Relaxed surfaces of ScGeSe3 (R-3)

Miller indices refer to the conventional cell with roughly a = 6.5 Å, c = 19.9 Å. A slab's termination, or an adsorbate's site, needn't be the most stable one. Unless it was free, the lattice is the bulk crystal's, which may come from another functional.

A (0001) slab (4 Ge, 4 Sc and 12 Se atoms), relaxed in r2SCAN+rVV10:
20
Lattice="6.575 0 0 -3.2875 5.6941 0 0 0 24.9751" pbc="T T F"
Se 2.298 0.003 7.437
Se 5.424 1.988 7.437
Se 2.141 3.703 7.437
Ge 0 0 7.999
Sc 3.287 1.898 9.162
Sc 0 3.796 9.151
Ge 0 0 10.344
Se 1.149 1.998 10.883
Se -2.132 3.7 10.883
Se 0.983 5.69 10.883
Se 2.132 0.096 14.092
Se 5.426 1.798 14.092
Se 2.305 3.8 14.092
Ge 0 3.796 14.631
Sc 0 0 15.824
Sc 3.287 1.898 15.813
Ge 0 3.796 16.976
Se 4.434 0.093 17.538
Se 1.151 1.808 17.538
Se 4.277 3.793 17.538
